Relaxed structures: amorphous Si58Ta31Sc11 oxynitride with 30% N

A learned potential made each cell by melting and quenching, and set its density. DFT then relaxed only the atoms.

A cell of the glass (N16O37Sc3Si17Ta9), relaxed in r2SCAN:
82
Lattice="10.4311 0 0 0 10.4311 0 0 0 10.4311" pbc="T T T"
Ta 1.187 8.309 0.25
O 5.988 4.082 0.264
O 7.81 9.459 0.319
O 1.223 0.261 0.495
Si 6.849 2.63 0.457
O 0.14 4.531 0.779
O 8.276 2.868 1.208
N 2.585 4.055 1.349
N 6.107 1.361 1.356
O 2.581 8.545 1.454
Ta 4.408 4.522 1.574
O 10.296 8.587 1.696
Ta 7.065 10.17 1.895
Si 1.548 0.916 2.005
Si 1.004 3.827 1.969
O 3.13 1.236 2.093
N 0.44 2.224 2.139
N 4.227 6.32 2.252
O 6.616 8.233 2.258
Si 9.145 2.098 2.399
N 8.84 0.389 2.503
O 6.774 5.36 2.838
N 5.011 3.403 2.936
Si 10.054 9.616 2.928
Ta 4.701 1.47 3.149
Ta 5.835 6.878 3.211
Sc 2.77 7.65 3.172
O 0.697 4.518 3.358
N 1.199 10.3 3.356
O 5.702 10.298 3.353
O 8.563 2.811 3.728
O 9.047 6.187 3.953
O 1.187 6.964 3.965
Sc 6.921 3.71 4.107
Si 0.178 5.753 4.215
O 9.327 8.881 4.165
O 4.212 7.448 4.642
N 3.461 1.174 4.847
Si 1.901 0.411 4.933
O 5.797 2.174 4.944
N 6.586 6.758 5.142
Si 8.214 6.282 5.34
O 0.775 1.516 5.496
Si 8.768 9.037 5.646
O 7.309 9.725 5.696
N 0.136 5.179 5.808
O 8 4.729 5.86
Si 4.623 1.75 6.005
O 1.928 9.598 5.973
Ta 5.114 7.034 6.291
O 8.774 7.52 6.272
O 9.806 9.946 6.502
O 2.926 5.278 6.59
Si 10.41 1.066 6.823
Si 1.333 5.651 6.889
O 5.35 0.669 6.992
O 4.214 3.009 6.968
O 1.359 7.232 7.115
Si 6.464 9.942 7.09
Ta 9.413 4.107 7.196
N 9.134 2.116 7.329
O 5.586 8.553 7.252
Si 3.99 4.491 7.602
N 5.328 5.571 7.567
Ta 1.073 9.021 7.768
N 0.995 0.642 8.09
N 0.658 4.682 8.141
N 7.658 10.159 8.298
O 8.318 4.717 8.516
Si 8.297 1.302 8.692
O 3.394 4.504 9.113
O 7.518 7.431 9.147
N 10.063 8.692 9.137
O 2.291 8.888 9.139
Sc 6.759 5.66 9.166
O 7.127 2.225 9.322
Si 8.333 8.837 9.325
Si 0.665 1.198 9.642
O 9.465 1.169 9.818
O 1.324 2.637 9.787
Ta 1.543 4.563 9.894
O 1.48 6.52 10.275

A cell of the glass (N16O37Sc3Si17Ta9), relaxed in r2SCAN:
82
Lattice="10.4311 0 0 0 10.4311 0 0 0 10.4311" pbc="T T T"
N 7.342 0.612 0.146
N 9.637 1.763 0.091
Ta 1.248 2.509 0.07
N 1.594 0.563 0.216
O 4.625 0.629 0.501
O 7.438 4.072 0.52
O 3.79 6.217 0.512
Ta 0.992 9.245 0.606
O 0.19 4.234 0.877
Si 7.736 5.637 1.02
Ta 8.08 2.358 1.072
Si 6.035 0.229 1.218
O 1.436 7.185 1.166
O 8.198 8.412 1.244
N 6.357 6.615 1.481
O 2.367 2.761 1.66
Si 4.71 6.293 1.876
Si 6.93 8.095 2.167
N 5.811 9.317 2.176
O 6.586 1.437 2.345
O 8.6 5.538 2.393
O 1.079 9.274 2.492
O 8.77 2.898 2.71
O 4.846 4.905 2.699
O 3.967 7.351 2.926
Sc 1.909 7.619 3.105
Ta 9.895 4.415 3.244
Si 2.254 2.62 3.271
O 0.751 3.073 3.616
O 0.784 5.959 3.6
O 2.461 1.138 3.919
O 7.2 7.981 3.856
Si 6.465 1.528 4.046
O 3.231 3.6 4.103
Si 4.735 4.151 4.118
O 5.831 2.985 4.187
Sc 5.115 8.951 4.239
O 5.515 0.38 4.609
O 9.74 7.679 4.719
O 7.88 1.45 4.822
N 9.49 4.922 5.102
Si 0.127 6.295 5.15
Si 8.238 8.05 5.164
N 3.268 9.191 5.366
O 5.068 5.008 5.469
Ta 2.294 0.453 5.71
O 0.414 0.26 5.812
O 8.164 9.509 5.868
Ta 9.098 0.883 6.23
N 1.238 6.556 6.286
O 7.814 6.928 6.261
O 3.001 2.044 6.457
O 9.592 2.687 6.515
O 7.312 3.933 6.533
Si 8.923 4.17 6.542
N 5.678 8.367 6.613
Si 5.836 4.515 6.848
Ta 3.847 8.72 7.188
O 2.653 4.456 7.435
Si 2.136 5.987 7.522
Si 6.73 7.231 7.462
O 4.972 3.357 7.596
O 2.539 10.233 7.645
Si 3.355 3.037 7.719
O 3.456 6.971 7.709
O 6.039 5.809 7.818
Sc 6.74 9.883 7.786
O 9.36 4.992 7.873
N 8.518 0.606 8.03
O 4.826 10.018 8.444
N 7.361 8.17 8.763
O 0.618 3.46 8.984
N 2.921 2.227 9.179
N 1.511 6.163 9.174
Ta 3.296 0.312 9.578
Ta 10.322 5.146 9.557
Si 8.873 0.409 9.705
N 9.708 9.296 9.949
N 2.646 8.7 9.981
Si 8.495 8.017 10.058
N 8.815 6.328 10.282
Si 2.496 7.021 10.333

A cell of the glass (N16O37Sc3Si17Ta9), relaxed in r2SCAN:
82
Lattice="10.4311 0 0 0 10.4311 0 0 0 10.4311" pbc="T T T"
Ta 10.237 1.389 0.031
Sc 5.736 7.676 0.12
O 8.2 8.227 0.106
O 0.411 3.175 0.312
O 5.169 1.186 0.409
N 3.174 3.338 0.422
N 3.521 7.483 0.372
Si 1.703 4.193 0.454
O 6.204 3.945 0.775
N 8.944 5.621 0.798
O 1.002 0.313 0.937
Ta 4.633 2.99 1.408
Si 7.399 4.911 1.462
N 0.709 7.53 1.569
Si 5.678 0.328 1.803
O 6.454 6.236 1.789
N 5.598 9.096 1.812
Si 10.31 6.073 1.92
Ta 2.456 7.919 1.892
N 1.381 4.977 1.978
O 7.067 1.165 2.125
O 9.655 1.554 2.272
O 7.966 3.707 2.544
O 4.622 1.246 2.75
Si 8.185 2.094 2.818
O 2.474 9.696 2.777
Ta 0.828 0.454 2.939
O 3.995 4.09 2.859
Si 2.696 5.065 3.121
O 3.338 6.624 3.109
Sc 5.614 7.593 3.193
O 9.51 6.223 3.317
N 1.882 1.701 3.834
O 0.17 9.691 4.239
Sc 3.584 0.178 4.258
O 7.112 7.252 4.317
O 8.249 1.686 4.385
O 5.017 9.122 4.631
N 2.135 4.582 4.672
Si 2.156 2.896 5.041
O 1.334 7.193 4.965
Ta 8.626 6.431 5.055
O 10.009 5.031 5.512
Si 1.076 5.656 5.525
Si 0.72 8.686 5.483
O 2.374 9.516 5.527
O 6.06 2.258 5.598
Si 7.402 1.376 5.728
O 3.573 2.436 5.759
N 9.481 7.88 5.94
O 6.987 10.248 5.978
O 0.992 2.618 6.144
Si 5.714 9.219 6.1
O 7.554 5.596 6.429
Si 4.942 2.887 6.597
O 5.882 7.768 6.81
O 8.339 1.942 6.927
O 5.145 4.446 6.868
O 4.568 10 7.008
O 1.421 5.699 7.102
N 0.7 9.127 7.206
Ta 10.049 2.644 7.388
Ta 6.117 6.034 7.622
Si 9.719 8.262 7.605
Ta 2.609 9.318 7.564
O 5.062 2.079 8.004
O 2.771 7.609 8.223
O 8.588 9.253 8.188
O 10.045 4.248 8.361
Si 0.548 5.604 8.462
N 0.208 1.428 8.627
N 9.895 6.928 8.729
O 4.587 6.068 8.944
Ta 4.834 0.453 8.99
N 3.041 10.364 9.073
N 7.133 6.315 9.179
Si 3.122 6.551 9.443
N 6.16 9.524 9.391
N 1.789 5.42 9.636
Si 7.851 9.553 9.598
Si 8.609 6.721 9.907
O 8.534 0.462 10.258

A cell of the glass (N16O37Sc3Si17Ta9), relaxed in r2SCAN:
82
Lattice="10.4311 0 0 0 10.4311 0 0 0 10.4311" pbc="T T T"
Si 5.237 4.429 0.169
O 8.529 8.94 0.324
Sc 9.379 7.22 0.418
O 4.093 3.354 0.546
O 8.267 1.168 0.617
O 1.569 9.032 0.648
O 8.291 4.077 1.273
O 1.587 1.4 1.544
Ta 2.405 3.095 1.512
Si 4.62 9.748 1.513
N 5.81 5.123 1.705
O 5.588 0.6 1.906
O 5.447 8.373 1.912
N 3.129 6.582 2.044
Ta 1.319 10.029 2.316
O 9.902 10.16 2.336
Si 7.101 4.124 2.402
N 9.99 6.566 2.426
O 3.333 9.92 2.42
Sc 8.225 0.888 2.499
N 1.5 4.332 2.604
Ta 4.863 6.671 2.571
Ta 1.49 6.167 3.007
N 6.687 2.654 3.121
Si 5.252 1.703 3.163
N 3.697 2.488 3.195
O 7.882 4.949 3.645
Si 8.918 6.275 3.69
O 1.472 8.436 3.654
O 1.296 0.508 4.179
O 9.215 1.588 4.161
O 7.863 7.433 4.204
O 4.777 6.465 4.47
N 5.293 0.723 4.605
Si 3.234 2.843 4.794
N 2.124 5.838 4.939
O 9.825 5.893 5.036
O 9.793 8.844 5.013
O 1.606 3.212 5.11
Ta 0.229 1.668 5.26
O 4.104 4.078 5.396
Si 8.306 8.463 5.405
O 7.443 9.811 5.371
Si 3.755 5.668 5.475
Ta 1.181 9.073 5.494
Sc 7.714 3.656 5.567
O 3.081 9.451 5.722
Si 4.078 0.274 5.754
Si 6.475 0.585 5.855
O 3.229 1.645 5.915
Ta 0.693 4.862 5.927
O 9.795 3.402 5.989
O 7.229 1.911 6.279
N 0.434 0.278 6.599
O 1.083 7.679 6.828
N 7.153 5.078 6.896
O 8.257 7.838 6.897
N 5.247 0.018 7.011
O 3.888 6.087 7.027
N 0.985 5.12 7.867
Ta 7.346 6.532 7.958
Si 0.671 0.652 8.25
O 0.893 2.288 8.252
Si 1.25 6.88 8.276
N 5.629 7.654 8.352
Si 4.204 6.688 8.508
Ta 5.53 9.556 8.705
O 1.956 10.218 8.78
N 2.761 7.533 8.943
Si 0.56 3.722 9.001
O 9.811 0.244 9.117
O 7.176 10.238 9.075
O 9.384 3.677 9.321
O 0.173 7.279 9.356
O 4.587 5.532 9.586
N 8.074 5.996 9.688
Si 2.565 9.068 9.791
O 6.55 3.757 9.875
Si 8.094 4.341 10.089
Si 8.535 10.376 10.053
N 4.207 9.624 10.211
O 1.466 3.783 10.318

A cell of the glass (N16O37Sc3Si17Ta9), relaxed in r2SCAN:
82
Lattice="10.4311 0 0 0 10.4311 0 0 0 10.4311" pbc="T T T"
O 0.313 7.087 0.282
O 0.122 4.515 0.578
Si 1.163 5.763 0.708
O 8.94 9.202 0.688
O 5.326 5.851 0.927
Si 6.194 7.25 0.961
O 1.842 1.245 1.177
Ta 0.342 2.669 1.156
Ta 5.5 3.966 1.195
Ta 9.446 7.787 1.52
N 7.721 6.781 1.603
Si 4.21 9.337 1.613
N 9.204 1.864 1.677
O 3.071 8.15 1.869
O 5.568 8.445 1.867
O 4.011 3.262 1.989
N 7.139 3.997 2.393
N 1.569 5.971 2.39
N 4.179 0.29 2.561
N 1.038 3.313 2.844
Si 7.801 5.528 2.827
Sc 2.74 1.943 2.945
Si 2.802 7 2.991
Ta 8.049 2.358 3.097
O 10.151 8.376 3.257
O 6.668 1.098 3.412
Si 0.577 4.879 3.411
N 9.406 5.577 3.379
O 4.088 6.054 3.391
O 1.659 0.329 3.678
Si 5.159 0.705 3.834
O 6.751 6.116 4.013
O 2.436 7.928 4.321
O 4.399 2.1 4.528
Ta 0.93 9.312 4.451
Si 5.21 6.032 4.563
N 8.944 2.515 4.725
O 1.065 5.13 4.988
Sc 9.168 7.083 5.032
N 5.166 10.008 5.11
O 7.667 8.476 5.196
O 9.94 10.388 5.234
O 4.782 7.293 5.489
N 5.119 4.686 5.641
Si 9.201 1.303 5.834
Si 4.327 3.15 5.812
O 2.72 3.402 6.029
O 0.121 8.125 5.997
Ta 3.904 8.915 5.982
O 2.152 9.722 6.17
O 7.68 0.732 6.32
Si 1.61 4.549 6.391
O 9.064 5.701 6.447
Ta 6.807 9.552 6.36
O 4.994 2.501 7.153
Si 5.654 5.127 7.236
N 10.114 1.285 7.273
O 2.188 5.746 7.334
Sc 0.364 9.734 7.286
O 0.452 3.889 7.376
O 6.283 6.615 7.415
O 6.976 4.21 7.583
N 4.957 9.203 7.581
O 7.786 8.72 7.865
Ta 8.657 4.852 7.994
Si 10.427 2.538 8.292
N 4.42 4.747 8.377
Si 7.132 7.427 8.574
Si 4.717 3.026 8.73
Si 3.127 5.832 8.686
O 3.541 7.391 8.806
O 9.112 3.265 8.931
O 1.49 10.018 8.906
O 3.444 2.037 9.044
O 8.25 6.332 9.099
Si 4.615 8.595 9.16
O 0.911 2.19 9.576
N 6.072 7.88 9.797
Ta 2.535 0.667 9.929
N 5.745 3.041 10.043
O 2.355 5.454 10.066
N 3.954 9.715 10.334

A cell of the glass (N15O36Sc4Si15Ta9), relaxed in r2SCAN:
79
Lattice="10.2838 0 0 0 10.2838 0 0 0 10.2838" pbc="T T T"
O 9.17 8.202 0.357
Si 2.141 7.461 0.467
O 5.652 2.334 0.599
O 3.669 7.993 0.585
Si 4.666 9.31 0.759
O 3.425 3.582 0.91
N 3.648 0.407 0.961
Ta 0.506 5.152 1.119
O 9.035 5.764 1.817
N 1.143 7.158 1.847
N 7.61 3.601 1.88
Si 6.209 2.625 2.087
N 5.73 9.03 2.065
Sc 9.433 7.877 2.195
O 0.855 0.083 2.289
O 1.259 4.103 2.431
Ta 2.636 0.276 2.681
Ta 3.295 3.867 2.69
O 8.472 9.712 2.783
O 6.536 1.26 2.889
Si 6.861 9.954 2.927
O 5.248 3.628 2.955
O 5.984 6.323 2.978
Ta 7.473 5.21 3.097
O 3.07 2.092 3.279
N 3.279 8.788 3.3
O 3.255 5.664 3.423
Ta 5.05 7.961 3.659
O 8.448 6.778 3.84
Sc 1.965 7.131 3.763
Sc 10.081 0.076 4.056
O 0.109 8.341 4.214
N 6.408 9.21 4.43
O 1.745 0.495 4.673
O 7.436 4.32 4.743
Si 9.446 7.24 5.042
O 4.344 7.513 5.442
O 8.62 0.289 5.509
N 0.239 6.059 5.545
Si 7.447 9.442 5.737
O 4.378 0.729 5.827
Si 2.75 0.454 5.968
N 8.363 8.011 6.091
Si 7.191 3.912 6.343
O 2.476 9.175 6.421
N 6.722 2.337 6.662
Si 3.474 7.937 6.753
Si 5.545 1.161 6.937
O 2.319 1.659 6.903
O 8.7 4.202 7.007
O 6.281 5.13 6.952
Ta 10.261 5.253 7.24
N 6.593 9.982 7.183
O 2.669 6.624 7.262
Sc 8.446 1.156 7.678
O 10.208 1.849 7.719
N 1.493 4.135 7.708
Si 8.47 7.815 7.742
O 4.41 8.513 7.9
Si 1.392 2.403 8.003
N 9.759 6.845 8.335
N 6.917 7.474 8.332
Si 5.904 8.859 8.344
O 9.186 9.252 8.344
O 4.77 1.218 8.387
Si 6.262 5.88 8.407
Ta 3.031 5.23 8.599
O 3.982 3.617 8.685
O 4.749 6.066 8.903
O 2.059 1.964 9.43
O 8.013 1.968 9.442
O 7.121 4.96 9.424
Si 10.096 8.256 9.362
O 1.372 8.483 9.683
O 5.732 9.45 9.82
Ta 3.949 2.063 9.887
N 9.959 4.076 10.075
N 2.019 5.848 10.128
Ta 8.155 3.6 10.239
